Relaxed surfaces of CoSe2 (Pnnm)

Miller indices refer to the conventional cell with roughly a = 4.8 Å, b = 5.8 Å, c = 3.6 Å. A slab's termination, or an adsorbate's site, needn't be the most stable one. Unless it was free, the lattice is the bulk crystal's, which may come from another functional.

A (120) slab with O2H added as an adsorbate (Co16HO2Se32, net moment 1.8 μB), relaxed in RPBE with the first 25 atoms held:
51
Lattice="7.3711 0 0 0 11.4781 0 0 0 24.1528" pbc="T T F"
Se 1.843 9.761 6.606
Se 1.843 6.802 6.876
Se 5.528 6.802 6.866
Se 5.528 9.764 6.881
Se 0.014 4.026 6.954
Se 3.672 4.026 6.954
Se 3.762 1.506 7.16
Se 7.295 1.506 7.16
Co 0.001 8.317 7.218
Co 3.685 8.317 7.218
Co 1.843 0.374 7.597
Co 1.843 4.787 8.355
Co 5.528 4.777 8.366
Se 5.528 11.046 9.388
Se 0.023 8.241 9.456
Se 3.663 8.241 9.456
Co 3.7 1.226 9.594
Co 7.357 1.226 9.594
Se 1.843 2.793 9.648
Se 5.528 2.776 9.655
Se 0.008 5.598 9.671
Se 3.677 5.598 9.671
Se 1.843 11.096 9.673
Co 1.843 8.966 10.836
Co 5.528 9.078 10.817
Se 1.843 3.784 11.943
Se 3.696 0.973 11.977
Se 7.357 0.976 11.975
Se 5.528 3.79 11.962
Co 0.028 5.311 12.004
Co 3.662 5.312 12.005
Se 1.844 6.988 12.233
Se 3.717 9.795 12.217
Se 7.34 9.799 12.215
Se 5.529 6.855 12.362
Co 1.839 1.828 13.264
Co 5.527 1.835 13.266
Se 0.112 5.089 14.355
Se 3.551 5.078 14.357
Co 0.01 9.842 14.472
Co 3.679 9.848 14.481
Se 3.693 2.607 14.672
Se 7.358 2.61 14.672
Se 1.837 11.357 14.811
Se 5.534 11.4 14.793
Co 5.513 6.283 14.901
Se 1.842 8.437 14.896
Se 5.53 8.593 15.301
O 5.34 5.715 16.603
O 6.427 6.109 17.482
H 6.197 7.047 17.665
